Relaxed crystal structures

Fe17O18 (P-1), relaxed in r2SCAN+U+rVV10:
{"group": "P-1", "cell": {"a": 6.812, "b": 8.099, "c": 8.041, "alpha": 110.82, "beta": 95.18, "gamma": 115.44}, "sites": [["Fe", "1a", 0, 0, 0], ["Fe", "2i", 0.0194, 0.3362, 0.3387], ["Fe", "2i", 0.1679, 0.7244, 0.052], ["Fe", "2i", 0.176, 0.3909, 0.7148], ["Fe", "2i", 0.1816, 0.0639, 0.3937], ["Fe", "2i", 0.3324, 0.1095, 0.7831], ["Fe", "2i", 0.3322, 0.445, 0.1189], ["Fe", "2i", 0.3405, 0.7725, 0.4465], ["Fe", "2i", 0.5002, 0.8274, 0.8302], ["O", "2i", 0.0734, 0.8568, 0.5091], ["O", "2i", 0.0878, 0.549, 0.2009], ["O", "2i", 0.1022, 0.2095, 0.8631], ["O", "2i", 0.2212, 0.2275, 0.2429], ["O", "2i", 0.2291, 0.5892, 0.6053], ["O", "2i", 0.2564, 0.9186, 0.9317], ["O", "2i", 0.4027, 0.6249, 0.9595], ["O", "2i", 0.4116, 0.3114, 0.6557], ["O", "2i", 0.4396, 0.9797, 0.3116]]}

Fe2O3 (C2/m), relaxed in r2SCAN+U+rVV10:
{"group": "C2/m", "cell": {"a": 12.519, "b": 3.062, "c": 5.913, "beta": 104.12}, "sites": [["Fe", "4i", 0.0919, 0, 0.7941], ["Fe", "4i", 0.3419, 0, 0.6836], ["O", "4i", 0.1637, 0, 0.1065], ["O", "4i", 0.4987, 0, 0.2565], ["O", "4i", 0.8269, 0, 0.4351]]}

Fe15O16 (P-1), relaxed in r2SCAN+U+rVV10:
{"group": "P-1", "cell": {"a": 3.08, "b": 3.127, "c": 38.609, "alpha": 89.36, "beta": 87.91, "gamma": 60.7}, "sites": [["Fe", "1a", 0, 0, 0], ["Fe", "2i", 0.0446, 0.0816, 0.8098], ["Fe", "2i", 0.0931, 0.1597, 0.6194], ["Fe", "2i", 0.1818, 0.1779, 0.4561], ["Fe", "2i", 0.2593, 0.1975, 0.3169], ["Fe", "2i", 0.3036, 0.2789, 0.1268], ["Fe", "2i", 0.3482, 0.3605, 0.9366], ["Fe", "2i", 0.3928, 0.4422, 0.7465], ["O", "2i", 0.0212, 0.9592, 0.0951], ["O", "2i", 0.1103, 0.1226, 0.7148], ["O", "2i", 0.1518, 0.1705, 0.5291], ["O", "2i", 0.2145, 0.1558, 0.4088], ["O", "2i", 0.2824, 0.3197, 0.0317], ["O", "2i", 0.3248, 0.2381, 0.2218], ["O", "2i", 0.3713, 0.4843, 0.6514], ["O", "2i", 0.414, 0.4014, 0.8415]]}

Fe10O11 (C2), relaxed in r2SCAN+U+rVV10:
{"group": "C2", "cell": {"a": 5.48, "b": 3.094, "c": 26.204, "beta": 91.54}, "sites": [["Fe", "4c", 0.1642, 0.4995, 0.0464], ["Fe", "4c", 0.4926, 0.4995, 0.1393], ["Fe", "4c", 0.8211, 0.5, 0.2322], ["Fe", "4c", 0.1514, 0.4977, 0.3255], ["Fe", "4c", 0.3295, 0.9764, 0.4366], ["O", "2a", 0, 0.9562, 0], ["O", "4c", 0.3284, 0.0429, 0.0929], ["O", "4c", 0.6568, 0.9562, 0.1858], ["O", "4c", 0.9845, 0.0426, 0.2787], ["O", "4c", 0.3128, 0.9757, 0.3669], ["O", "4c", 0.1571, 0.4764, 0.4578]]}

Fe5O6 (P1), relaxed in r2SCAN+U+rVV10:
{"group": "P1", "cell": {"a": 3.084, "b": 3.145, "c": 13.721, "alpha": 95.5, "beta": 90.57, "gamma": 118.85}, "sites": [["Fe", "1a", 0, 0, 0], ["Fe", "1a", 0.1187, 0.2455, 0.3895], ["Fe", "1a", 0.3799, 0.7815, 0.2106], ["Fe", "1a", 0.6077, 0.2258, 0.7579], ["Fe", "1a", 0.8647, 0.7119, 0.5676], ["O", "1a", 0.0326, 0.0557, 0.1357], ["O", "1a", 0.2006, 0.4452, 0.6602], ["O", "1a", 0.5396, 0.9904, 0.4838], ["O", "1a", 0.6616, 0.3312, 0.966], ["O", "1a", 0.7103, 0.5182, 0.3053], ["O", "1a", 0.9458, 0.9017, 0.8106]]}

Fe12O13 (P1), relaxed in r2SCAN+U+rVV10:
{"group": "P1", "cell": {"a": 3.062, "b": 3.12, "c": 31.153, "alpha": 91.32, "beta": 87.2, "gamma": 119.3}, "sites": [["Fe", "1a", 0, 0, 0], ["Fe", "1a", 0.2587, 0.6608, 0.0933], ["Fe", "1a", 0.8998, 0.0229, 0.1725], ["Fe", "1a", 0.5457, 0.3893, 0.2514], ["Fe", "1a", 0.1887, 0.756, 0.3304], ["Fe", "1a", 0.8345, 0.1228, 0.4093], ["Fe", "1a", 0.4775, 0.4895, 0.4883], ["Fe", "1a", 0.1232, 0.8562, 0.5672], ["Fe", "1a", 0.7662, 0.2229, 0.6462], ["Fe", "1a", 0.4118, 0.5896, 0.7251], ["Fe", "1a", 0.0531, 0.9537, 0.804], ["Fe", "1a", 0.7284, 0.3561, 0.888], ["O", "1a", 0.9545, 0.9752, 0.0589], ["O", "1a", 0.5352, 0.3397, 0.1338], ["O", "1a", 0.2668, 0.7079, 0.2128], ["O", "1a", 0.8243, 0.0748, 0.2917], ["O", "1a", 0.5557, 0.4415, 0.3706], ["O", "1a", 0.1131, 0.8082, 0.4496], ["O", "1a", 0.8444, 0.1749, 0.5285], ["O", "1a", 0.4018, 0.5416, 0.6075], ["O", "1a", 0.1332, 0.9083, 0.6864], ["O", "1a", 0.6911, 0.2757, 0.7654], ["O", "1a", 0.4102, 0.6321, 0.8437], ["O", "1a", 0.0444, 0.0017, 0.9105], ["O", "1a", 0.6833, 0.3499, 0.9823]]}

FeO (P-1), relaxed in r2SCAN+U+rVV10:
{"group": "P-1", "cell": {"a": 3.102, "b": 6.149, "c": 13.125, "alpha": 77.12, "beta": 89.86, "gamma": 89.25}, "sites": [["Fe", "1a", 0, 0, 0], ["Fe", "1c", 0, 0.5, 0], ["Fe", "1f", 0.5, 0, 0.5], ["Fe", "1h", 0.5, 0.5, 0.5], ["Fe", "2i", 0.0001, 0.3314, 0.3333], ["Fe", "2i", 0.0006, 0.8326, 0.3334], ["Fe", "2i", 0.4948, 0.338, 0.8318], ["Fe", "2i", 0.499, 0.1636, 0.1656], ["O", "2i", 0.0189, 0.5709, 0.8403], ["O", "2i", 0.023, 0.235, 0.5069], ["O", "2i", 0.0255, 0.8988, 0.1739], ["O", "2i", 0.4774, 0.9015, 0.6742], ["O", "2i", 0.4779, 0.5656, 0.3408], ["O", "2i", 0.4785, 0.7653, 0.9935]]}

Fe6O7 (P1), relaxed in r2SCAN+U+rVV10:
{"group": "P1", "cell": {"a": 3.137, "b": 5.543, "c": 16.109, "alpha": 91.95, "beta": 90.63, "gamma": 90.11}, "sites": [["Fe", "1a", 0, 0, 0], ["Fe", "1a", 0.0005, 0.0088, 0.3624], ["Fe", "1a", 0.0024, 0.6752, 0.8225], ["Fe", "1a", 0.0113, 0.3432, 0.5124], ["Fe", "1a", 0.0125, 0.3314, 0.189], ["Fe", "1a", 0.0344, 0.6788, 0.6621], ["Fe", "1a", 0.4832, 0.1647, 0.8171], ["Fe", "1a", 0.4971, 0.8469, 0.5141], ["Fe", "1a", 0.5019, 0.5142, 0.3647], ["Fe", "1a", 0.504, 0.4995, 0.9944], ["Fe", "1a", 0.5113, 0.8298, 0.1817], ["Fe", "1a", 0.5304, 0.1768, 0.6653], ["O", "1a", 0.0051, 0.3402, 0.0263], ["O", "1a", 0.0106, 0.0073, 0.1573], ["O", "1a", 0.019, 0.3494, 0.3032], ["O", "1a", 0.0314, 0.3344, 0.7377], ["O", "1a", 0.0371, 0.0135, 0.5919], ["O", "1a", 0.4616, 0.1744, 0.4426], ["O", "1a", 0.4982, 0.4984, 0.8763], ["O", "1a", 0.5019, 0.814, 0.0341], ["O", "1a", 0.502, 0.8534, 0.7362], ["O", "1a", 0.5116, 0.4973, 0.1599], ["O", "1a", 0.519, 0.8479, 0.2978], ["O", "1a", 0.5672, 0.497, 0.5941], ["O", "1a", 0.9552, 0.6797, 0.4442], ["O", "1a", 0.9882, 0.0192, 0.8741]]}

Fe6O7 (C2), relaxed in r2SCAN+U+rVV10:
{"group": "C2", "cell": {"a": 5.526, "b": 3.127, "c": 16.386, "beta": 97.76}, "sites": [["Fe", "4c", 0.1882, 0.5, 0.0742], ["Fe", "4c", 0.5664, 0.4979, 0.2232], ["Fe", "4c", 0.8018, 0.9782, 0.4014], ["O", "2a", 0, 0.9561, 0], ["O", "4c", 0.3753, 0.0424, 0.1484], ["O", "4c", 0.7483, 0.977, 0.289], ["O", "4c", 0.6404, 0.4782, 0.434]]}

Fe9O10 (P-1), relaxed in r2SCAN+U+rVV10:
{"group": "P-1", "cell": {"a": 3.1, "b": 3.143, "c": 23.835, "alpha": 95.26, "beta": 89.72, "gamma": 119.18}, "sites": [["Fe", "1a", 0, 0, 0], ["Fe", "2i", 0.0754, 0.1766, 0.3078], ["Fe", "2i", 0.1908, 0.3867, 0.5696], ["Fe", "2i", 0.2864, 0.5517, 0.7951], ["Fe", "2i", 0.357, 0.724, 0.1025], ["O", "2i", 0.0787, 0.086, 0.1537], ["O", "2i", 0.1453, 0.2838, 0.4536], ["O", "2i", 0.2296, 0.4708, 0.6467], ["O", "2i", 0.3487, 0.8086, 0.2561], ["O", "2i", 0.3648, 0.638, 0.9488]]}

Fe9O10 (P-1), relaxed in r2SCAN+U:
{"group": "P-1", "cell": {"a": 3.106, "b": 3.149, "c": 24.073, "alpha": 95.39, "beta": 89.69, "gamma": 119.2}, "sites": [["Fe", "1a", 0, 0, 0], ["Fe", "2i", 0.0734, 0.1739, 0.3069], ["Fe", "2i", 0.1921, 0.3901, 0.5713], ["Fe", "2i", 0.288, 0.5537, 0.7956], ["Fe", "2i", 0.3561, 0.723, 0.1022], ["O", "2i", 0.0805, 0.0846, 0.1533], ["O", "2i", 0.1442, 0.2812, 0.4519], ["O", "2i", 0.2308, 0.4743, 0.6476], ["O", "2i", 0.3437, 0.8056, 0.2554], ["O", "2i", 0.3683, 0.6387, 0.9489]]}

Fe6O7 (C2), relaxed in r2SCAN+U+rVV10:
{"group": "C2", "cell": {"a": 5.484, "b": 3.119, "c": 16.682, "beta": 96.49}, "sites": [["Fe", "4c", 0.1287, 0, 0.4017], ["Fe", "4c", 0.1837, 0.3332, 0.073], ["Fe", "4c", 0.2327, 0.4813, 0.2272], ["O", "2a", 0, 0.7885, 0], ["O", "4c", 0.0983, 0.0027, 0.291], ["O", "4c", 0.1309, 0.4009, 0.851], ["O", "4c", 0.186, 0.0003, 0.5657]]}
